Relaxed structures: I4/mcm Zr2Ni(110) on P-3m1 HfTe2(0001)

4 cells of Zr2Ni(110) on 7 of HfTe2(0001), with [1-11] along [5-4-10]; the film is strained by +0.2% and −0.4% in the plane and +0.4% along its normal. The learned potential PET-MAD placed the film on the substrate, for up to three pairs of terminations. DFT then relaxed up to 6 Å on each side of the interface, with the rest of the substrate held and the rest of the film rigid, and the same atoms of each slab alone.

The interface (14 Hf, 24 Ni, 28 Te and 48 Zr atoms), relaxed in r2SCAN+rVV10:
114
Lattice="-1.982 10.2989 0 -7.9281 -6.8659 0 0 0 38.4" pbc="T T F"
Te -7.931 -2.292 6.958
Te -3.967 -2.292 6.958
Te -5.949 1.141 6.958
Te -1.985 1.141 6.958
Te -7.931 4.574 6.958
Te -3.967 4.574 6.958
Te -1.985 8.007 6.958
Hf -5.95 -3.442 8.712
Hf -7.932 -0.009 8.712
Hf -3.968 -0.009 8.712
Hf -5.95 3.424 8.712
Hf -1.986 3.424 8.712
Hf -3.968 6.857 8.712
Hf -1.986 10.29 8.712
Te -7.932 -4.578 10.46
Te -5.95 -1.145 10.46
Te -1.986 -1.145 10.46
Te -7.932 2.288 10.46
Te -3.968 2.288 10.46
Te -5.95 5.721 10.46
Te -1.986 5.721 10.46
Te -1.96 7.989 13.644
Te -3.752 -2.321 13.725
Te -8.012 -2.136 13.717
Te -8.014 4.384 13.72
Te -1.847 1.125 13.845
Te -4.02 4.664 13.847
Te -5.975 0.993 13.87
Hf -5.934 -3.453 15.043
Hf -3.767 -0.091 15.433
Hf -6.039 3.297 15.404
Hf -2.011 3.559 15.397
Hf -8.254 0.107 15.713
Hf -3.671 7.099 15.713
Hf -1.923 9.919 15.701
Te -7.753 -4.614 16.963
Te -6.041 -1.294 16.982
Te -5.978 5.843 16.951
Te -3.939 2.244 17.117
Te -7.635 2.231 17.606
Te -2.172 5.451 17.591
Te -2.046 -0.837 17.652
Zr -1.975 7.949 19.121
Zr -5.073 7.281 19.348
Zr -7.775 -1.094 19.366
Zr -4.643 -0.569 19.4
Zr -1.245 2.979 19.394
Zr -9.121 4.114 19.358
Zr -6.098 4.339 19.434
Zr -4.147 2.356 19.916
Zr -1.926 -0.025 20.722
Zr -7.017 1.652 20.735
Zr -3.074 5.196 20.678
Zr -5.989 -3.44 20.751
Ni -8.443 -2.551 21.539
Ni -9.469 2.527 21.506
Ni -3.474 7.674 21.487
Ni -6.399 -0.902 21.583
Ni -7.545 4.265 21.597
Ni -5.522 5.95 21.593
Ni -2.457 2.578 21.748
Ni -4.47 0.761 21.775
Zr -3.922 -1.809 22.343
Zr -8.947 -0.015 22.296
Zr -7.958 -5.161 22.355
Zr -5.083 3.459 22.524
Zr -6.937 -2.342 23.866
Zr -6.02 0.571 23.905
Zr -2.976 1.102 23.936
Zr -7.982 2.8 23.881
Zr -2.023 4.063 23.873
Zr -6.992 5.716 23.901
Zr -3.985 6.28 23.879
Zr -3.003 9.153 23.868
Zr -7.955 -5.167 25.39
Zr -3.991 -1.734 25.39
Zr -8.946 -0.018 25.39
Zr -4.982 3.415 25.39
Ni -8.452 -2.594 26.179
Ni -6.47 -0.877 26.177
Ni -4.488 0.839 26.179
Ni -9.443 2.555 26.179
Ni -2.506 2.556 26.177
Ni -7.461 4.273 26.177
Ni -5.479 5.988 26.179
Ni -3.497 7.706 26.177
Zr -5.973 -3.451 26.977
Zr -2.009 -0.018 26.977
Zr -6.964 1.699 26.977
Zr -3 5.132 26.977
Zr -7.975 -1.144 28.509
Zr -4.969 -0.612 28.509
Zr -4.011 2.289 28.509
Zr -1.005 2.821 28.509
Zr -8.966 4.005 28.509
Zr -5.96 4.537 28.509
Zr -5.002 7.439 28.509
Zr -1.996 7.97 28.509
Zr -5.977 -3.449 29.928
Zr -2.013 -0.016 29.928
Zr -6.968 1.7 29.928
Zr -3.004 5.133 29.928
Ni -8.456 -2.593 30.767
Ni -6.469 -0.876 30.767
Ni -4.492 0.84 30.767
Ni -9.447 2.557 30.767
Ni -2.505 2.557 30.767
Ni -7.461 4.273 30.767
Ni -5.483 5.99 30.767
Ni -3.496 7.706 30.767
Zr -7.955 -5.167 31.408
Zr -3.991 -1.734 31.408
Zr -8.946 -0.018 31.408
Zr -4.982 3.415 31.408

The strained slab of I4/mcm Zr2Ni(110) alone (24 Ni and 48 Zr atoms), relaxed in r2SCAN+rVV10:
72
Lattice="-1.982 10.2989 0 -7.9281 -6.8659 0 0 0 25.6" pbc="T T F"
Zr -8.059 -1.108 6.871
Zr -4.911 -0.67 6.868
Zr -4.095 2.315 6.883
Zr -0.942 2.773 6.874
Zr -9.051 4.036 6.868
Zr -5.902 4.493 6.87
Zr -5.089 7.477 6.87
Zr -1.932 7.915 6.874
Zr -5.991 -3.46 8.062
Zr -2.023 -0.031 8.077
Zr -6.98 1.689 8.068
Zr -3.019 5.124 8.071
Ni -8.469 -2.6 8.991
Ni -6.487 -0.883 8.976
Ni -4.503 0.831 8.993
Ni -9.46 2.548 8.992
Ni -2.523 2.549 8.973
Ni -7.477 4.265 8.969
Ni -5.496 5.981 8.989
Ni -3.513 7.699 8.976
Zr -7.972 -5.174 9.767
Zr -4.012 -1.743 9.766
Zr -8.966 -0.024 9.768
Zr -5.003 3.409 9.77
Zr -6.968 -2.331 11.245
Zr -6.012 0.57 11.246
Zr -3.005 1.103 11.247
Zr -7.959 2.819 11.246
Zr -2.046 4.003 11.246
Zr -7.002 5.718 11.245
Zr -3.997 6.252 11.248
Zr -3.037 9.152 11.249
Zr -7.978 -5.17 12.753
Zr -4.014 -1.737 12.753
Zr -8.969 -0.02 12.753
Zr -5.005 3.412 12.753
Ni -8.475 -2.597 13.542
Ni -6.493 -0.879 13.541
Ni -4.511 0.836 13.542
Ni -9.466 2.553 13.542
Ni -2.529 2.553 13.541
Ni -7.484 4.27 13.541
Ni -5.502 5.985 13.542
Ni -3.52 7.703 13.541
Zr -5.996 -3.453 14.34
Zr -2.032 -0.021 14.34
Zr -6.987 1.696 14.34
Zr -3.023 5.129 14.34
Zr -7.998 -1.147 15.872
Zr -4.992 -0.615 15.873
Zr -4.034 2.286 15.872
Zr -1.028 2.818 15.873
Zr -8.989 4.003 15.872
Zr -5.983 4.535 15.873
Zr -5.025 7.436 15.872
Zr -2.019 7.968 15.873
Zr -6 -3.452 17.291
Zr -2.036 -0.019 17.291
Zr -6.991 1.698 17.291
Zr -3.027 5.131 17.291
Ni -8.479 -2.595 18.13
Ni -6.492 -0.879 18.131
Ni -4.515 0.838 18.13
Ni -9.47 2.554 18.13
Ni -2.528 2.554 18.131
Ni -7.483 4.271 18.131
Ni -5.506 5.987 18.13
Ni -3.519 7.704 18.131
Zr -7.978 -5.17 18.771
Zr -4.013 -1.737 18.771
Zr -8.969 -0.02 18.771
Zr -5.005 3.413 18.771

The interface (14 Hf, 24 Ni, 28 Te and 48 Zr atoms), relaxed in r2SCAN+rVV10:
114
Lattice="-1.982 10.2989 0 -7.9281 -6.8659 0 0 0 38.4" pbc="T T F"
Te -7.931 -2.292 7.077
Te -3.967 -2.292 7.077
Te -5.949 1.141 7.077
Te -1.985 1.141 7.077
Te -7.931 4.574 7.077
Te -3.967 4.574 7.077
Te -1.985 8.007 7.077
Hf -5.95 -3.442 8.832
Hf -7.932 -0.009 8.832
Hf -3.968 -0.009 8.832
Hf -5.95 3.424 8.832
Hf -1.986 3.424 8.832
Hf -3.968 6.857 8.832
Hf -1.986 10.29 8.832
Te -7.932 -4.578 10.579
Te -5.95 -1.145 10.579
Te -1.986 -1.145 10.579
Te -7.932 2.288 10.579
Te -3.968 2.288 10.579
Te -5.95 5.721 10.579
Te -1.986 5.721 10.579
Te -7.924 4.552 13.714
Te -3.933 -2.435 13.838
Te -1.874 1.2 13.798
Te -7.926 -2.395 13.937
Te -6.058 1.217 13.864
Te -3.976 4.615 13.932
Te -1.963 7.926 13.971
Hf -3.948 -0.009 15.231
Hf -5.877 -3.657 15.632
Hf -7.856 -0.142 15.611
Hf -2.063 3.422 15.622
Hf -9.728 3.457 15.556
Hf -6.067 3.667 15.655
Hf -3.994 6.854 15.703
Te -5.614 -1.312 17.197
Te -1.969 -0.828 17.17
Te -4.231 2.104 17.169
Te -8.031 -4.538 17.395
Te -7.898 2.114 17.377
Te -1.973 5.692 17.729
Te -5.818 5.783 17.658
Zr -7.988 4.465 19.042
Zr -7.221 -0.444 19.327
Zr -2.622 2.948 19.267
Zr -4.08 7.724 19.351
Ni -4.636 -1.456 19.911
Ni -2.453 0.15 19.871
Ni -5.385 3.649 19.888
Ni -6.547 -3.158 19.992
Ni -0.4 1.93 19.988
Ni -7.491 2.012 19.966
Ni -3.433 5.297 20.102
Ni -1.648 7.117 20.093
Zr -4.904 1.124 20.748
Zr -6.076 6.148 20.821
Zr -2.065 9.639 20.855
Zr -0.955 4.555 21.035
Zr -6.956 -4.673 22.247
Zr -5.999 -1.742 22.23
Zr -3.062 -1.232 22.198
Zr -2.019 1.619 22.222
Zr -6.96 3.36 22.203
Zr -3.99 3.89 22.248
Zr -7.968 0.541 22.312
Zr -3.077 6.815 22.346
Zr -4.99 1.073 23.761
Zr -6.014 6.213 23.81
Zr -2.05 9.67 23.804
Zr -1.034 4.494 23.869
Ni -6.497 -3.222 24.563
Ni -4.515 -1.507 24.564
Ni -2.533 0.211 24.563
Ni -7.488 1.927 24.563
Ni -0.551 1.926 24.564
Ni -5.506 3.643 24.564
Ni -3.524 5.36 24.563
Ni -1.542 7.076 24.564
Zr -6.99 -0.647 25.351
Zr -3.026 2.786 25.351
Zr -7.981 4.502 25.351
Zr -4.017 7.935 25.351
Zr -7.999 -3.492 26.869
Zr -4.997 -2.953 26.87
Zr -4.035 -0.059 26.869
Zr -1.033 0.48 26.87
Zr -8.99 1.657 26.869
Zr -5.988 2.197 26.87
Zr -5.026 5.09 26.869
Zr -2.024 5.63 26.87
Zr -6.995 -0.647 28.38
Zr -3.031 2.785 28.38
Zr -7.986 4.502 28.38
Zr -4.022 7.935 28.38
Ni -6.501 -3.218 29.153
Ni -4.52 -1.502 29.152
Ni -2.537 0.215 29.153
Ni -7.492 1.931 29.153
Ni -0.556 1.931 29.152
Ni -5.511 3.647 29.152
Ni -3.528 5.364 29.153
Ni -1.547 7.08 29.152
Zr -5.017 1.072 30.105
Zr -1.053 4.505 30.105
Zr -6.008 6.222 30.105
Zr -2.044 9.655 30.105
Zr -6.933 -4.719 31.259
Zr -6.071 -1.709 31.274
Zr -2.968 -1.286 31.259
Zr -7.924 0.431 31.259
Zr -2.107 1.723 31.274
Zr -7.062 3.44 31.274
Zr -3.959 3.864 31.259
Zr -3.098 6.873 31.274

The strained slab of I4/mcm Zr2Ni(110) alone (24 Ni and 48 Zr atoms), relaxed in r2SCAN+rVV10:
72
Lattice="-1.982 10.2989 0 -7.9281 -6.8659 0 0 0 25.6" pbc="T T F"
Zr -6.982 -0.669 6.892
Zr -3.015 2.764 6.892
Zr -7.97 4.478 6.888
Zr -4.007 7.912 6.888
Ni -6.484 -3.246 7.481
Ni -4.502 -1.529 7.461
Ni -2.52 0.188 7.482
Ni -7.476 1.906 7.481
Ni -0.537 1.904 7.462
Ni -5.494 3.622 7.461
Ni -3.512 5.339 7.482
Ni -1.531 7.055 7.46
Zr -4.998 1.046 8.354
Zr -1.034 4.48 8.356
Zr -5.99 6.197 8.356
Zr -2.025 9.628 8.355
Zr -6.969 -4.69 9.757
Zr -6.002 -1.799 9.758
Zr -3.006 -1.257 9.757
Zr -7.96 0.459 9.759
Zr -2.037 1.633 9.759
Zr -6.992 3.349 9.757
Zr -3.996 3.893 9.759
Zr -3.028 6.783 9.757
Zr -5 1.047 11.313
Zr -1.036 4.48 11.313
Zr -5.991 6.196 11.314
Zr -2.027 9.629 11.314
Ni -6.487 -3.244 12.07
Ni -4.505 -1.528 12.072
Ni -2.523 0.189 12.07
Ni -7.478 1.905 12.07
Ni -0.541 1.905 12.072
Ni -5.496 3.621 12.072
Ni -3.514 5.338 12.07
Ni -1.532 7.054 12.072
Zr -6.981 -0.669 12.859
Zr -3.016 2.764 12.859
Zr -7.971 4.481 12.859
Zr -4.007 7.913 12.859
Zr -7.989 -3.514 14.377
Zr -4.988 -2.975 14.377
Zr -4.025 -0.081 14.377
Zr -1.024 0.458 14.377
Zr -8.98 1.635 14.377
Zr -5.979 2.175 14.377
Zr -5.016 5.068 14.377
Zr -2.015 5.608 14.377
Zr -6.985 -0.669 15.887
Zr -3.021 2.764 15.887
Zr -7.976 4.48 15.887
Zr -4.012 7.913 15.887
Ni -6.491 -3.24 16.66
Ni -4.51 -1.524 16.66
Ni -2.527 0.193 16.66
Ni -7.482 1.909 16.66
Ni -0.546 1.909 16.66
Ni -5.501 3.625 16.66
Ni -3.518 5.342 16.66
Ni -1.537 7.058 16.66
Zr -5.008 1.051 17.612
Zr -1.044 4.484 17.612
Zr -5.999 6.2 17.612
Zr -2.035 9.633 17.612
Zr -6.923 -4.741 18.766
Zr -6.061 -1.731 18.782
Zr -2.959 -1.308 18.766
Zr -7.914 0.409 18.766
Zr -2.097 1.702 18.782
Zr -7.053 3.418 18.782
Zr -3.95 3.842 18.766
Zr -3.088 6.851 18.782
